Relaxed structures: amorphous SiO2/HfO2 with an oxide layer of 50% B and 50% W

Each slab has the added oxide between SiO2 below and HfO2 above. Learned potentials melted, quenched and relaxed it. DFT then relaxed only its middle, for up to 12 steps.

A slab (B4Hf24O114Si24W4), relaxed in r2SCAN:
170
Lattice="10.5 0 0 0 10.5 0 0 0 30" pbc="T T F"
O 3.533 9.895 5.334
O 1.272 0.677 5.423
O 3.287 2.171 5.39
O 3.229 7.18 5.683
O 9.991 2.781 5.777
Si 2.821 0.724 5.937
O 2.45 4.68 5.9
O 9.232 0.253 6.126
O 5.011 3.895 6.077
Si 0.002 1.269 6.184
O 7.404 2.807 6.233
Si 3.462 3.5 6.296
Si 3.416 8.642 6.364
Si 2.376 6.126 6.595
Si 8.826 3.444 6.704
O 8.62 5.064 6.803
O 0.836 6.633 6.756
Si 6.089 3.212 7.081
O 1.993 8.897 7.16
O 4.726 8.61 7.297
O 7.237 9.408 7.251
Si 8.752 9.887 7.425
O 3.221 0.674 7.543
O 6.768 6.92 7.497
O 9.786 8.64 7.598
O 0.48 1.343 7.743
Si 0.744 7.982 7.687
O 5.498 1.942 7.903
O 3.233 3.182 7.896
Si 7.53 5.58 7.919
Si 6.188 8.374 7.915
O 6.457 4.384 8.132
O 3.021 6.167 8.109
O 9.069 2.975 8.246
Si 3.953 1.817 8.445
O 8.807 0.345 8.744
Si 9.789 1.639 8.803
O 1.083 7.582 9.218
O 8.029 5.736 9.534
Si 2.523 6.872 9.49
O 6.127 8.522 9.509
O 3.574 8.015 9.925
O 3.934 1.637 10.016
O 10.447 1.774 10.238
O 2.32 5.766 10.629
Si 4.946 8.511 10.615
O 8.023 3.572 11.127
Si 7.999 5.21 11.098
O 4.822 9.995 11.199
Si 4.639 1.075 11.366
Si 10.195 0.982 11.616
O 10.46 9.877 11.591
O 6.053 1.806 11.654
O 5.334 7.541 11.812
O 9.289 5.847 11.88
O 8.641 1.177 11.981
Si 7.527 2.353 12.07
O 6.708 5.492 12.08
Si 2.592 5.848 12.223
O 4.064 5.145 12.428
O 3.547 1.325 12.525
B 0.704 9.142 12.471
O 0.838 1.608 12.577
Si 5.355 6.163 12.671
O 2.841 7.348 12.727
O 0.268 7.908 12.83
O 1.184 5.415 12.954
Si 10.329 6.349 13.016
O 1.879 9.734 12.996
Si 2.156 0.873 13.18
O 7.545 2.776 13.635
O 5.175 6.663 14.22
Hf 3.506 8.206 14.353
O 4.755 9.676 14.399
O 9.637 6.285 14.504
O 2.225 1.358 14.716
O 7.678 0.289 14.938
Si 7.509 1.94 15.013
O 0.045 0.515 15.178
B 1.017 1.436 15.358
O 2.081 9.102 15.517
O 5.99 1.969 15.591
Hf 5.808 10.278 15.932
O 7.326 6.011 15.963
O 8.578 2.416 16.104
O 3.397 7.115 16.099
O 0.807 2.528 16.166
O 8.832 8.346 16.249
W 8.995 6.5 16.279
O 4.877 4.232 16.397
Hf 5.214 6.297 16.418
Hf 9.254 10.35 16.516
O 6.04 8.308 16.616
O 9.592 4.767 16.804
O 0.588 6.866 16.75
O 4.393 0.856 16.989
W 1.707 8.217 17.047
W 4.922 2.613 17.264
O 7.317 0.035 17.445
W 10.014 3.079 17.404
O 0.453 9.385 17.532
O 9.835 1.172 17.94
O 8.524 6.783 18.208
O 6.343 2.509 18.277
O 5.093 6.281 18.385
Hf 7.099 8.484 18.401
O 3.639 2.973 18.509
O 2.795 8.36 18.523
O 0.756 3.543 18.576
O 8.812 3.111 18.954
O 5.49 9.341 19.013
Hf 7.914 1.208 19.149
O 8.704 9.69 19.183
O 0.258 6.333 19.661
B 2.552 8.137 19.978
O 2.54 6.653 20.125
O 6.828 7.203 20.15
B 1.393 5.859 20.2
Hf 4.827 6.491 20.335
Hf 8.86 6.525 20.256
Hf 2.947 3.052 20.396
O 1.49 8.94 20.388
O 6.631 0.85 20.546
O 1.335 1.903 20.501
Hf 10.289 3.16 20.521
Hf 10.302 9.889 20.548
Hf 5.031 10.296 20.631
O 1.464 4.584 20.751
O 9.289 1.276 20.863
O 4.145 4.714 20.94
O 3.861 8.37 20.854
O 3.845 1.325 20.975
O 8.996 4.732 21.07
O 9.28 8.284 21.126
O 5.157 3.038 22.676
O 10.409 3.033 22.692
O 5.158 6.54 22.672
O 10.409 6.535 22.693
O 5.156 10.041 22.675
O 10.408 10.031 22.69
O 2.631 3.038 22.874
O 7.883 3.041 22.881
O 2.629 6.538 22.869
O 7.885 6.543 22.881
O 2.629 10.035 22.871
O 7.881 10.044 22.882
Hf 3.748 1.288 23.157
Hf 8.999 1.291 23.177
Hf 3.748 4.79 23.157
Hf 9 4.791 23.177
Hf 3.747 8.288 23.154
Hf 8.999 8.294 23.175
Hf 1.169 3.035 24.271
Hf 6.41 3.042 24.264
Hf 1.167 6.536 24.271
Hf 6.41 6.543 24.261
Hf 1.167 10.034 24.27
Hf 6.408 10.043 24.264
O 5.118 1.295 24.632
O 10.377 1.285 24.645
O 5.117 4.795 24.631
O 10.372 4.784 24.65
O 5.117 8.293 24.628
O 10.372 8.291 24.648
O 2.319 1.284 24.689
O 7.56 1.294 24.699
O 2.315 4.789 24.689
O 7.557 4.793 24.694
O 2.316 8.283 24.689
O 7.557 8.294 24.695

A slab (B4Hf24O114Si24W4), relaxed in r2SCAN:
170
Lattice="10.5 0 0 0 10.5 0 0 0 30" pbc="T T F"
O 6.418 1.572 5.489
O 6.151 4.342 5.515
O 4.098 6.416 5.49
O 1.29 6.825 5.534
O 9.166 7.465 5.634
O 8.534 3.008 5.662
O 7.341 9.453 5.796
O 0.769 2.7 6.061
Si 6.956 3.012 6.058
O 10.021 4.987 6.124
Si 5.498 5.743 6.122
O 6.619 6.899 6.066
O 4.811 10.078 6.054
Si 6.309 0.128 6.248
Si 2.75 7.057 6.229
Si 10.364 6.546 6.264
Si 7.791 7.989 6.349
O 2.642 0.963 6.519
Si 9.867 3.431 6.469
O 2.774 8.665 6.46
Si 3.431 10.082 6.883
Si 2.055 2.389 7.017
O 3.116 3.634 7.037
O 5.06 5.32 7.629
O 2.64 6.227 7.623
O 6.863 2.955 7.691
O 6.517 0.387 7.833
O 10.346 6.828 7.875
O 9.66 3.035 8.044
Si 3.524 4.917 7.982
O 8.091 8.083 7.956
O 3.594 10.123 8.489
O 1.585 2.335 8.575
Si 6.589 1.735 8.719
Si 9.029 7.041 8.795
O 8.13 5.674 8.969
O 5.084 2.105 9.212
Si 0.186 2.863 9.279
O 3.636 4.397 9.52
O 7.569 1.602 10.01
Si 3.861 9.527 9.96
O 9.562 7.723 10.149
Si 4.728 3.353 10.169
O 0.086 4.258 10.163
O 3.82 7.903 10.188
O 10.122 1.719 10.267
Si 7.128 5.435 10.263
O 6.058 6.629 10.324
O 6.185 4.105 10.413
O 5.351 9.991 10.449
O 2.662 10.097 10.86
Si 8.738 1.84 11.124
Si 4.803 7.111 11.225
O 0.015 9.971 11.159
Si 9.372 8.806 11.331
O 7.798 9.189 11.31
O 4.05 2.614 11.434
O 8.298 5.594 11.393
Si 9.618 4.623 11.466
Si 6.243 9.483 11.717
O 8.824 3.279 11.82
Si 1.453 10.325 11.881
O 4.078 5.954 12.091
O 5.478 8.161 12.274
O 8.541 0.975 12.477
O 1.824 1.32 12.471
O 0.125 5.232 12.554
Si 3.104 2.309 12.712
O 9.81 8.139 12.754
O 6.177 0.093 12.877
O 2.585 3.853 13.049
O 1.462 9.216 13.082
B 0.618 8.158 13.212
Si 7.438 0.737 13.66
O 5.519 4.368 13.678
B 0.098 5.987 13.678
W 3.894 4.972 13.777
O 1.047 7.005 13.798
O 4.067 1.906 13.952
O 6.815 2.053 14.439
O 9.69 5.769 14.654
O 3.599 6.603 14.653
O 8.088 10.208 14.697
O 3.555 9.546 14.812
W 5.262 2.636 15.326
O 3.756 3.994 15.361
O 9.991 2.802 15.562
B 9.167 6.633 15.571
W 3.424 8.122 15.721
O 7.921 6.296 15.998
O 9.84 7.739 16.075
O 0.191 0.251 16.364
O 5.035 1.245 16.405
Hf 8.856 9.668 16.44
O 5.903 3.728 16.61
O 4.892 8.025 16.695
O 1.941 8.192 16.734
W 10.117 1.874 16.977
B 7.362 6.963 17.049
O 8.458 0.967 17.234
O 7.395 8.323 17.175
O 1.051 2.701 17.983
Hf 0.411 7.631 18.05
O 6.749 6.271 18.078
O 9.135 3.159 18.241
O 1.546 5.877 18.227
O 3.943 2.729 18.416
O 9.522 6.138 18.4
O 9.644 9.221 18.377
O 3.963 9.675 18.427
Hf 5.107 0.923 18.505
O 4.322 6.119 18.54
Hf 5.395 4.318 18.67
Hf 5.434 8.076 18.741
Hf 0.208 4.439 18.78
O 6.413 2.341 19.023
O 6.497 10.032 19.003
O 1.652 8.016 19.622
O 1.625 0.81 19.876
Hf 2.642 2.533 19.927
Hf 8.11 2.746 19.92
Hf 2.85 6.1 19.864
Hf 8.113 6.219 19.914
Hf 8.297 9.513 19.896
O 6.912 4.553 19.978
Hf 2.712 9.692 20.001
O 6.922 7.846 20.099
O 1.621 4.295 20.186
O 8.955 0.911 20.345
O 4.161 0.934 20.379
O 4.15 4.384 20.381
O 9.427 4.418 20.422
O 4.135 7.905 20.386
O 9.406 7.823 20.477
O 2.958 2.64 22.049
O 2.958 6.142 22.049
O 2.959 9.64 22.049
O 8.208 2.64 22.052
O 8.208 6.141 22.051
O 8.208 9.638 22.051
O 5.487 2.639 22.247
O 0.236 6.137 22.249
O 5.487 6.138 22.246
O 0.236 9.637 22.248
O 5.486 9.64 22.245
O 0.235 2.637 22.251
Hf 4.375 0.89 22.533
Hf 9.625 0.885 22.536
Hf 4.375 4.39 22.532
Hf 9.624 4.386 22.537
Hf 4.374 7.889 22.531
Hf 9.624 7.886 22.536
Hf 1.711 2.637 23.636
Hf 6.96 2.638 23.637
Hf 1.712 6.136 23.636
Hf 6.961 6.138 23.636
Hf 1.712 9.636 23.635
Hf 6.96 9.638 23.635
O 3.008 0.888 24.005
O 8.257 0.887 24.009
O 3.007 4.389 24.004
O 8.256 4.39 24.01
O 3.008 7.889 24.007
O 8.257 7.889 24.011
O 0.566 0.886 24.061
O 5.815 0.889 24.058
O 0.566 4.387 24.064
O 5.815 4.39 24.06
O 0.568 7.887 24.061
O 5.816 7.889 24.058

A slab (B4Hf24O114Si24W4), relaxed in r2SCAN:
170
Lattice="10.5 0 0 0 10.5 0 0 0 30" pbc="T T F"
O 2.559 4.74 5.39
O 4.433 6.752 5.404
O 5.259 4.156 5.46
O 10.474 4.151 5.727
Si 4.066 5.213 5.838
O 2.59 8.597 5.837
O 5.955 1.586 5.945
O 5.133 9.379 5.9
O 7.864 3.404 6.138
O 10.284 9.016 6.115
Si 4.122 8.143 6.243
Si 6.244 3.152 6.324
Si 1.242 4.993 6.342
O 0.971 6.608 6.373
O 7.634 10.082 6.401
Si 1.165 8.214 6.544
Si 6.064 0.06 6.558
Si 9.262 3.897 6.802
Si 8.955 9.348 7.04
O 3.843 5.244 7.437
O 9.126 5.378 7.444
O 8.441 7.936 7.614
O 4.256 7.725 7.841
O 5.896 3.523 7.87
O 1.379 4.453 7.893
O 9.848 2.943 8.017
O 5.434 0.229 8.058
O 1.408 8.662 8.077
O 6.817 6.023 8.218
Si 8.358 6.497 8.294
O 9.446 10.3 8.254
Si 3.867 6.323 8.631
Si 6.134 4.733 8.931
Si 0.545 3.571 8.991
O 2.498 6.778 9.476
Si 5.489 0.255 9.639
O 4.841 5.479 9.618
Si 1.684 8.218 9.579
O 1.443 2.527 9.822
Si 9.733 9.892 9.845
O 8.812 6.502 9.871
O 6.611 1.322 10.075
O 6.968 4.003 10.105
O 0.062 4.644 10.073
O 0.147 8.542 10.1
O 4.08 0.799 10.205
O 5.685 9.233 10.212
O 2.596 9.205 10.44
O 10.472 0.623 10.543
O 8.382 9.738 10.736
Si 6.789 2.639 10.976
Si 9.73 5.691 10.95
Si 0.962 1.709 11.151
Si 3.241 10.424 11.271
Si 5.409 8.668 11.716
O 8.148 2.393 11.788
O 4.865 7.155 11.81
O 2.172 0.947 11.913
O 0.198 6.593 11.899
O 5.503 2.792 11.951
O 8.946 4.795 12.038
O 0.21 2.683 12.201
Si 8.173 9.52 12.342
O 4.284 9.718 12.323
Si 9.245 3.284 12.545
O 6.803 8.655 12.514
B 4.279 6.372 12.777
O 9.479 8.721 12.823
O 4.638 5.064 12.913
Si 0.178 7.702 13.085
O 1.612 8.448 13.169
Si 5.179 3.615 13.305
O 7.957 0.246 13.375
O 3.34 6.888 13.6
B 2.754 8.103 13.867
O 9.08 3.295 14.159
O 6.534 3.619 14.196
O 4.194 2.775 14.304
O 7.895 5.898 14.478
O 10.436 7.141 14.609
O 3.232 8.891 14.851
O 5.345 0.83 15.131
W 7.943 4.394 15.229
Hf 7.548 0.224 15.313
B 4.787 2.059 15.315
O 9.244 9.579 15.633
O 6.507 9.236 15.964
O 4.016 5.33 16.148
Hf 4.586 9.569 16.096
W 9.856 7.969 16.215
O 9.346 4.6 16.42
O 7.788 1.773 16.609
O 4.803 2.572 16.619
O 6.631 4.499 16.65
O 8.431 7.297 16.825
B 0.048 4.867 17.072
O 0.498 6.154 17.12
W 4.868 4.429 17.288
O 4.362 7.917 17.432
O 3.861 0.218 17.492
O 0.383 8.629 17.581
O 0.636 3.774 17.673
O 3.522 3.67 18.407
Hf 7.657 1.977 18.554
Hf 4.227 1.68 18.734
O 5.249 5.734 18.691
O 6.122 0.634 18.801
O 9.431 0.858 18.815
Hf 0.375 2.364 19.04
O 2.563 6.136 18.963
O 2.164 1.327 19.09
O 6.07 3.224 19.071
Hf 0.768 7.261 19.055
W 4.092 7.365 19.079
O 9.515 6.438 19.216
O 8.96 3.357 19.364
O 2.743 8.573 19.496
O 5.273 8.316 20.013
O 0.468 8.984 20.276
O 7.817 8.978 20.29
Hf 2.158 10.301 20.441
O 0.813 3.663 20.464
Hf 2.546 4.698 20.496
Hf 5.736 4.697 20.491
Hf 9.463 4.997 20.456
Hf 6.196 10.067 20.49
Hf 9.351 10.146 20.472
O 4.149 0.544 20.659
O 7.671 1.012 20.943
O 4.113 3.532 20.897
O 7.558 5.538 20.924
O 4.181 6.147 20.916
O 0.541 0.972 20.98
O 0.818 6.151 20.961
O 2.4 4.969 22.588
O 5.901 4.97 22.588
O 9.402 4.969 22.587
O 2.402 10.218 22.589
O 5.9 10.219 22.589
O 9.403 10.218 22.59
O 2.401 2.244 22.782
O 5.901 2.244 22.784
O 9.399 2.245 22.781
O 2.4 7.496 22.78
O 5.901 7.496 22.783
O 9.401 7.495 22.781
Hf 0.649 1.129 23.071
Hf 4.151 1.129 23.072
Hf 7.65 1.13 23.073
Hf 0.65 6.38 23.07
Hf 4.15 6.38 23.07
Hf 7.65 6.38 23.071
Hf 2.401 3.715 24.171
Hf 5.901 3.716 24.171
Hf 9.401 3.716 24.171
Hf 2.401 8.965 24.172
Hf 5.902 8.966 24.173
Hf 9.402 8.965 24.173
O 0.65 5.01 24.544
O 4.15 5.01 24.544
O 7.653 5.009 24.544
O 0.652 10.26 24.547
O 4.151 10.259 24.547
O 7.651 10.258 24.547
O 0.65 2.568 24.594
O 4.151 2.568 24.597
O 7.65 2.568 24.599
O 0.651 7.817 24.596
O 4.15 7.818 24.596
O 7.651 7.817 24.598

A slab (B4Hf24O114Si24W4), relaxed in r2SCAN:
170
Lattice="10.5 0 0 0 10.5 0 0 0 30" pbc="T T F"
O 8.712 0.802 5.422
O 0.924 1.578 5.537
O 3.571 0.845 5.589
O 3.072 6.178 5.578
O 9.361 3.34 5.664
O 2.744 3.464 5.678
O 6.132 10.405 5.82
O 8.337 8.736 5.864
Si 9.87 1.815 6.002
O 0.664 5.128 5.986
O 4.128 8.732 6.048
Si 2.43 1.911 6.106
O 8.807 6.131 6.074
Si 2.249 4.91 6.226
Si 7.721 10.218 6.166
Si 4.583 10.281 6.347
Si 9.651 4.77 6.408
Si 3.612 7.319 6.634
Si 8.448 7.494 6.904
O 4.711 6.505 7.513
O 9.931 1.533 7.606
O 7.008 7.413 7.598
O 2.352 7.602 7.644
O 2.51 1.845 7.733
O 7.852 10.403 7.778
O 2.392 4.998 7.851
O 4.439 0.126 7.95
O 9.295 4.494 7.981
O 9.434 7.773 8.182
O 7.606 2.42 8.274
O 6.715 4.896 8.362
Si 6.062 6.389 8.373
Si 8.604 1.15 8.459
Si 7.96 3.932 8.733
Si 2.115 6.365 8.683
Si 3.667 1.329 8.752
O 4.771 2.489 9.128
O 0.644 6.314 9.338
Si 10.017 7.429 9.631
O 3.098 6.483 9.948
O 5.922 7.017 9.868
O 8.81 0.857 10.049
O 3.038 0.886 10.196
O 2.84 3.735 10.233
O 8.239 3.93 10.323
O 0.244 8.696 10.34
Si 4.406 3.4 10.383
O 5.268 4.702 10.456
O 8.9 6.88 10.661
O 0.29 3.797 10.853
Si 5.614 6.096 11.16
Si 1.778 3.851 11.436
Si 9.326 3.783 11.516
Si 8.455 0.976 11.633
Si 2.921 6.576 11.559
O 4.729 2.609 11.748
Si 2.539 1.009 11.759
Si 1.018 8.918 11.754
O 6.841 1.047 11.932
O 2.342 8.029 11.87
O 1.317 10.485 11.891
O 2.076 5.297 12.139
O 6.879 5.865 12.075
Si 8.383 6.383 12.128
O 4.426 6.573 12.128
O 9.087 2.342 12.225
O 2.01 2.469 12.263
O 8.871 10.158 12.439
O 9.239 5.057 12.518
O 3.718 0.56 12.813
W 5.395 1.422 13.035
O 0.168 8.417 13.019
O 8.281 7.616 13.161
Si 9.192 8.913 13.42
O 5.571 2.615 14.215
O 5.812 0.004 14.353
O 9.121 9.312 14.979
O 0.845 10.222 15.177
O 8.235 3.967 15.304
O 3.794 8.968 15.455
B 10.214 9.581 15.737
W 5.099 10.285 16.032
O 3.332 0.812 16.265
O 3.169 6.835 16.28
B 3.054 8.18 16.302
O 8.647 6.711 16.515
W 1.712 0.234 16.77
W 8.399 4.757 16.797
O 5.72 1.206 16.944
O 5.917 9.05 16.961
O 0.737 1.654 17.15
O 10.363 9.378 17.052
O 10.121 4.713 17.239
O 6.675 5.941 17.202
O 2.266 8.837 17.219
B 3.131 6.076 17.44
B 7.614 6.958 17.363
O 4.002 5.086 17.617
O 7.46 3.774 18.152
O 2.225 6.399 18.465
O 7.617 7.685 18.515
O 1.856 0.132 18.727
Hf 5.623 5.085 18.808
O 4.533 10.344 18.933
O 1.882 3.411 18.962
O 10.142 6.956 19.043
Hf 0.478 8.79 19.014
O 7.115 10.433 18.975
Hf 5.788 1.495 19.079
O 4.827 3.25 19.079
O 4.874 7.031 19.081
O 9.907 0.045 19.156
O 9.886 3.411 19.24
Hf 0.641 5.092 19.212
Hf 5.931 8.773 19.281
Hf 0.589 1.779 19.382
O 7.3 5.375 20.203
O 2.067 8.571 20.274
O 7.279 1.932 20.415
Hf 3.253 3.423 20.439
Hf 3.293 6.867 20.412
Hf 8.56 7.036 20.423
Hf 8.445 0.018 20.495
Hf 8.379 3.614 20.461
Hf 3.196 10.391 20.464
O 2.037 5.235 20.729
O 2.057 1.63 20.768
O 4.567 5.144 20.803
O 7.279 8.653 20.794
O 4.582 1.537 20.87
O 9.79 5.268 20.918
O 4.535 8.734 20.941
O 9.836 8.737 20.852
O 9.764 1.688 21.007
O 3.405 3.437 22.564
O 8.659 3.456 22.563
O 3.41 6.927 22.569
O 8.662 6.955 22.562
O 3.404 10.45 22.573
O 8.657 10.444 22.571
O 0.682 3.449 22.765
O 5.934 3.446 22.751
O 0.689 6.949 22.762
O 5.935 6.943 22.753
O 0.683 10.446 22.777
O 5.929 10.447 22.767
Hf 4.814 5.193 23.047
Hf 10.069 5.201 23.049
Hf 4.813 1.698 23.053
Hf 10.07 1.699 23.055
Hf 4.821 8.692 23.051
Hf 10.07 8.696 23.06
Hf 7.398 3.451 24.143
Hf 7.403 6.946 24.143
Hf 2.154 3.445 24.152
Hf 2.153 6.94 24.154
Hf 2.154 10.444 24.161
Hf 7.401 10.448 24.151
O 3.444 1.697 24.529
O 8.69 1.705 24.517
O 3.443 5.184 24.523
O 8.69 5.205 24.514
O 3.445 8.688 24.517
O 8.693 8.697 24.527
O 1.003 1.699 24.586
O 6.251 1.704 24.576
O 1 5.199 24.581
O 6.249 5.197 24.573
O 1.005 8.691 24.591
O 6.254 8.694 24.575

A slab (B4Hf24O114Si24W4), relaxed in r2SCAN:
170
Lattice="10.5 0 0 0 10.5 0 0 0 30" pbc="T T F"
O 4.519 5.859 5.373
O 6.736 7.377 5.513
O 4.384 8.617 5.475
O 4.951 3.143 5.708
O 5.227 0.574 5.91
O 8.844 5.83 5.851
Si 5.155 7.275 5.896
O 8.979 3.137 6.05
O 2.621 10.382 6.162
O 0.638 4.596 6.307
Si 4.517 4.554 6.364
Si 8.043 7.101 6.447
Si 4.161 9.939 6.382
O 9.036 8.365 6.509
O 8.569 0.456 6.556
O 1.422 2.11 6.617
Si 9.541 4.578 6.566
Si 5.426 1.963 6.725
Si 8.461 1.982 7.072
O 3.075 4.313 7.058
Si 1.598 0.597 7.198
Si 1.624 3.633 7.172
O 6.899 2.22 7.291
Si 9.264 9.726 7.346
O 0.322 10.137 7.391
O 5.689 4.797 7.471
O 5.017 7.252 7.523
O 7.51 6.721 7.945
O 4.37 9.854 8.021
O 4.508 1.939 8.079
O 9.303 4.631 8.2
Si 6.006 6.187 8.244
O 9.339 2.092 8.453
O 2.257 0.732 8.676
O 1.1 3.578 8.725
O 8.564 9.489 8.813
Si 3.866 0.668 8.863
Si 10.008 3.449 9.085
O 5.63 5.85 9.767
O 4.621 0.777 10.287
Si 9.181 9.318 10.281
O 0.289 9.581 10.374
O 6.005 3.263 10.736
O 9.578 3.557 10.664
O 8.886 7.795 10.719
Si 6.094 4.904 11.026
O 7.677 5.416 11.143
O 8.483 10.436 11.229
Si 5.167 1.96 11.286
O 1.861 0.751 11.746
Si 8.028 6.895 11.727
Si 1.071 9.827 11.785
O 3.807 2.567 11.863
O 1.512 3.48 11.89
O 2.055 8.613 12.089
Si 9.193 3.38 12.243
O 1.551 6.281 12.171
O 5.268 5.306 12.324
O 6.727 7.628 12.265
Si 2.355 2.145 12.378
O 5.98 1.177 12.457
B 2.401 7.36 12.517
O 9.68 1.888 12.631
Si 9.107 0.364 12.672
Si 1.348 4.811 12.767
O 10.409 9.934 12.927
O 7.863 3.621 13.101
O 10.165 4.638 13.069
O 8.979 6.704 13.055
O 3.509 7.182 13.227
Hf 5.428 6.92 13.589
O 7.956 0.098 13.75
Si 6.334 0.224 13.718
B 9.492 5.756 13.804
O 5.584 9.288 13.906
O 2.399 2.161 13.991
O 2.085 4.695 14.187
O 4.849 3.14 14.4
O 6.337 5.46 14.79
Hf 6.832 3.466 14.895
W 3.285 3.548 15.089
O 9.579 5.782 15.135
O 5.902 0.843 15.172
O 0.916 9.795 15.607
O 5.232 7.568 15.668
O 8.253 2.391 15.79
O 1.965 7.215 15.775
O 3.842 5.001 16.003
Hf 5.249 9.521 15.99
O 0.744 1.833 16.568
O 2.968 2.542 16.575
Si 0.191 0.329 16.661
O 9.099 0.38 16.676
O 3.395 9.445 16.725
O 6.486 3.96 16.81
Hf 5.549 5.867 16.82
W 1.791 8.57 16.787
B 8.398 1.593 16.873
O 7.574 6.293 17.037
W 9.352 6.34 16.963
O 10.125 8.011 16.973
B 1.761 2.405 17.267
O 10.275 5.059 17.613
O 6.42 9.456 17.611
O 0.803 10.091 17.999
O 7.973 1.864 18.151
O 1.666 2.852 18.501
O 5.161 7.395 18.529
O 1.645 7.765 18.528
O 5.114 4.936 18.598
O 5.243 2.16 18.691
Hf 6.633 3.556 18.816
O 9.017 6.945 18.977
Hf 10.114 8.743 19.108
W 5.853 9.066 19.339
O 8.65 3.764 19.539
O 4.311 9.937 19.635
O 9.329 10.329 19.786
O 6.767 10.441 20.096
Hf 8.713 1.646 20.209
O 3.047 5.114 20.221
Hf 5.006 6.154 20.23
Hf 5.008 1.282 20.35
Hf 1.704 3.482 20.323
Hf 1.807 6.703 20.338
O 0.405 5.135 20.45
O 6.818 5.213 20.407
Hf 8.841 5.503 20.416
O 6.479 7.873 20.637
O 6.81 2.394 20.785
O 3.515 7.593 20.833
O 0.146 7.898 20.808
O 3.398 2.438 20.861
O 10.479 2.436 20.853
O 1.681 6.471 22.448
O 8.673 6.467 22.449
O 1.685 1.215 22.473
O 5.177 1.213 22.474
O 8.672 1.212 22.475
O 5.175 6.466 22.453
O 1.684 8.998 22.646
O 5.186 8.996 22.649
O 8.681 8.996 22.647
O 1.681 3.741 22.658
O 5.177 3.739 22.669
O 8.678 3.738 22.664
Hf 3.433 7.879 22.928
Hf 6.932 7.878 22.931
Hf 10.432 7.881 22.927
Hf 3.429 2.623 22.96
Hf 6.926 2.625 22.962
Hf 10.43 2.627 22.956
Hf 1.681 5.219 24.037
Hf 5.177 5.219 24.044
Hf 8.679 5.219 24.039
Hf 1.684 10.457 24.051
Hf 5.184 10.457 24.053
Hf 8.682 10.457 24.052
O 3.431 1.251 24.435
O 6.926 1.253 24.436
O 10.431 1.252 24.426
O 3.426 6.511 24.406
O 6.926 6.511 24.407
O 10.428 6.511 24.398
O 3.426 4.069 24.481
O 6.929 4.072 24.479
O 10.431 4.071 24.473
O 3.435 9.307 24.465
O 6.936 9.308 24.47
O 10.433 9.309 24.465
